Relaxed point defects in MgSiIn2As4 (I-42m)

Each is one defect in a periodic cell, named by the atoms that it adds and removes. Nearby atoms may have rearranged, and its site needn't be the most stable one. Unless it was free, the lattice is the bulk crystal's, which may come from another functional.

One Mg vacancy (As32In16Mg7Si8, net moment 1.5 μB), relaxed in r2SCAN:
63
Lattice="-12.0157 0 0 0 -12.0157 0 18.0235 18.0235 11.4634" pbc="T T T"
Si -2.995 -9.024 0.004
Mg -6.011 -6.008 0
Mg -0.003 -6.008 0
Si -9.027 -2.992 0.006
Mg -6.011 0 0
As -1.523 -1.52 1.119
As 1.518 1.52 1.118
As -7.633 -7.63 1.321
As -1.618 -7.615 1.318
As -4.389 -4.386 1.321
As 1.612 -4.401 1.319
As -7.617 -1.616 1.319
As -4.403 1.615 1.318
In -0.033 -2.946 2.789
In -2.95 -0.03 2.789
In 2.944 0.029 2.789
In 0.026 2.945 2.788
In -2.999 -6.006 2.879
In 2.993 -6.01 2.88
In -6.008 -2.997 2.88
In -6.013 2.996 2.879
As -1.382 -4.587 4.409
As 4.617 -4.62 4.428
As -4.59 -1.379 4.411
As 1.384 -1.387 4.389
As -1.39 1.386 4.389
As 4.583 1.379 4.41
As -4.623 4.62 4.427
As 1.375 4.586 4.41
Mg 2.996 -2.999 5.718
Si -0.002 0 5.711
Si 6.004 0 5.732
Mg -3.001 2.998 5.717
Mg 3.007 3.01 5.747
Si -0.003 6.008 5.731
Mg 9.003 9.006 5.746
Si 6.005 6.008 5.752
As 1.385 1.388 7.036
As 10.625 10.628 7.035
As 7.383 1.422 7.054
As 4.618 4.622 7.075
As 10.591 4.629 7.053
As 1.418 7.387 7.053
As 7.392 7.395 7.074
As 4.626 10.595 7.054
In 12.011 3.012 8.584
In 12.015 9.004 8.583
In 3.008 12.014 8.585
In 9.001 12.018 8.584
In 6.034 3.062 8.675
In 3.058 6.038 8.674
In 8.951 5.979 8.674
In 5.975 8.954 8.674
As 13.62 4.393 10.145
As 10.406 7.623 10.144
As 7.62 10.409 10.144
As 13.634 10.394 10.143
As 4.389 13.623 10.146
As 10.39 13.638 10.143
As 7.526 4.487 10.345
As 4.485 7.528 10.344
Si 8.997 9 11.457
Si 15.029 15.032 11.46
